Relaxed structures: R-3 BaSnF6(10-10) on Pna21 CdP2(100)

1 cell of BaSnF6(10-10) on 2 of CdP2(100), with [1-210] along [01-1]; the film is strained by +4.4% and −0.1% in the plane and −0.7% along its normal. The learned potential PET-MAD placed the film on the substrate, for up to three pairs of terminations. DFT then relaxed up to 6 Å on each side of the interface, with the rest of the substrate held and the rest of the film rigid, and the same atoms of each slab alone.

The interface (9 Ba, 16 Cd, 54 F, 32 P and 9 Sn atoms), relaxed in r2SCAN+rVV10:
120
Lattice="5.1701 5.4024 0 -5.1701 5.4024 0 0 0 53.76" pbc="T T F"
P -0.648 2.498 7.351
P -0.648 7.901 7.351
Cd -2.375 6.047 7.636
Cd 2.795 6.047 7.636
P -1.759 3.843 8.643
P 3.411 3.843 8.643
P 0.71 1.497 8.795
P 0.71 6.899 8.795
P 1.788 3.017 9.901
P 1.788 8.42 9.901
Cd 0.014 4.845 10.242
Cd 0.014 10.248 10.242
Cd -2.582 7.562 12.135
Cd 2.588 7.562 12.135
P -0.795 5.72 12.47
P 4.375 5.72 12.47
P -1.813 4.176 13.594
P 3.357 4.176 13.594
P 0.772 1.226 13.718
P 0.772 6.628 13.718
P -3.38 5.085 14.842
P 1.79 5.085 14.842
Cd 0.003 3.242 15.177
Cd 0.003 8.645 15.177
Cd -2.582 5.944 17.095
Cd 2.588 5.944 17.095
P -0.795 2.384 17.43
P -0.795 7.786 17.43
P -1.813 3.927 18.553
P 3.357 3.927 18.553
P 0.772 1.475 18.678
P 0.772 6.878 18.678
P 1.79 3.019 19.801
P 1.79 8.421 19.801
Cd 0.003 4.861 20.136
Cd 0.003 10.264 20.136
Cd -2.579 7.545 22.048
Cd 2.573 7.575 22.069
P -0.809 5.691 22.402
P 4.364 5.73 22.368
P 3.318 4.197 23.479
P 0.797 1.185 23.642
P -1.931 4.229 23.562
P 0.781 6.604 23.65
Cd 0.17 3.372 24.674
Cd 0.187 8.78 24.809
P 1.928 5.217 24.872
P -3.281 5.279 24.988
F -1.49 8.386 26.661
F 1.229 7.654 27.044
F -0.453 5.742 27.732
Sn -0.389 7.664 28.141
Ba 2.15 4.994 28.164
F -0.272 9.609 28.608
F -2.486 3.895 28.813
F 0.37 3.132 28.953
F -2.1 7.619 29.142
F 3.748 6.676 29.555
F 0.747 7.101 29.67
Sn -1.23 3.18 30.12
Ba -3.827 5.776 30.229
F -0.964 5.072 30.648
F 1.961 4.619 30.822
F -0.447 9.306 31.241
F -2.784 3.155 31.343
F -0.074 2.448 31.56
F -2.279 7.457 31.907
Sn 3.081 3.981 32.323
Ba 0.52 6.716 32.311
F 3.281 5.916 32.708
F -4.109 5.478 32.909
F -1.314 4.835 33.309
F 1.443 4.032 33.413
F -0.935 8.795 33.813
F 2.073 8.339 34.011
Ba -0.369 2.188 34.411
Sn -2.952 4.885 34.409
F -2.803 6.834 34.807
F 0.199 6.378 35.006
F 2.994 5.735 35.407
F -4.589 4.932 35.511
F -1.796 4.293 35.911
F 1.212 3.837 36.109
Sn 1.356 5.786 36.507
Ba -1.231 8.491 36.508
F 1.506 7.734 36.904
F -0.662 1.876 37.104
F -3.037 6.636 37.505
F -0.28 5.832 37.609
F 2.512 5.194 38.008
F 0.35 10.139 38.206
Sn 0.494 1.284 38.604
Ba -2.093 3.989 38.606
F 0.644 3.232 39.002
F -1.524 8.179 39.201
F 1.271 7.536 39.602
F -1.142 1.33 39.706
F -3.52 6.094 40.106
F -0.512 5.638 40.304
Ba 2.215 4.85 40.74
Sn -0.366 7.579 40.692
F -0.188 9.51 41.122
F -2.372 3.764 41.449
F 0.345 3.028 41.679
F -1.995 7.623 41.794
F 0.775 6.968 42.198
F 3.671 6.551 42.38
Ba -3.841 5.807 42.81
Sn -1.215 3.045 42.899
F 1.994 4.49 43.395
F -1.009 4.957 43.448
F -0.426 9.333 43.906
F -2.833 3.14 44.049
F 0.016 2.32 44.224
F -2.296 7.373 44.498
Ba 0.59 6.643 44.812
Sn 3.058 3.908 44.998
F 3.211 5.852 45.333
F 1.383 4.157 45.996
F -0.914 8.547 46.365

The strained slab of R-3 BaSnF6(10-10) alone (9 Ba, 54 F and 9 Sn atoms), relaxed in r2SCAN+rVV10:
72
Lattice="5.1701 5.4024 0 -5.1701 5.4024 0 0 0 33.6" pbc="T T F"
F -1.556 8.399 6.979
F 1.316 7.402 7.344
F -0.516 5.706 7.996
Sn -0.355 7.642 8.342
Ba 2.116 4.917 8.498
F -0.164 9.573 8.838
F -2.474 3.825 9.097
F 0.377 3.045 9.268
F -2.037 7.615 9.432
F 3.733 6.602 9.853
F 0.721 7.049 9.927
Sn -1.24 3.106 10.417
Ba -3.783 5.746 10.513
F -0.96 4.999 10.936
F 1.949 4.585 11.109
F -0.457 9.311 11.521
F -2.8 3.108 11.631
F -0.08 2.389 11.86
F -2.274 7.439 12.198
Sn 3.081 3.964 12.615
Ba 0.504 6.695 12.579
F 3.262 5.899 12.998
F -4.109 5.456 13.198
F -1.314 4.813 13.599
F 1.443 4.01 13.703
F -0.935 8.774 14.103
F 2.073 8.317 14.301
Ba -0.369 2.166 14.7
Sn -2.952 4.864 14.699
F -2.803 6.812 15.097
F 0.199 6.356 15.296
F 2.994 5.714 15.697
F -4.589 4.91 15.801
F -1.796 4.272 16.2
F 1.212 3.815 16.398
Sn 1.356 5.764 16.797
Ba -1.231 8.469 16.798
F 1.506 7.712 17.194
F -0.662 1.855 17.393
F -3.037 6.614 17.794
F -0.28 5.811 17.898
F 2.512 5.172 18.298
F 0.35 10.118 18.496
Sn 0.494 1.262 18.894
Ba -2.093 3.967 18.896
F 0.644 3.21 19.292
F -1.524 8.157 19.491
F 1.271 7.514 19.892
F -1.142 1.309 19.996
F -3.519 6.072 20.396
F -0.512 5.616 20.594
Ba 2.215 4.829 21.029
Sn -0.366 7.557 20.982
F -0.188 9.488 21.412
F -2.372 3.742 21.738
F 0.345 3.006 21.968
F -1.995 7.601 22.083
F 0.775 6.946 22.488
F 3.671 6.529 22.669
Ba -3.841 5.785 23.099
Sn -1.215 3.023 23.189
F 1.994 4.468 23.684
F -1.009 4.935 23.738
F -0.425 9.311 24.196
F -2.833 3.119 24.339
F 0.016 2.299 24.514
F -2.296 7.351 24.788
Ba 0.59 6.621 25.101
Sn 3.058 3.887 25.287
F 3.211 5.83 25.622
F 1.383 4.135 26.285
F -0.914 8.525 26.654
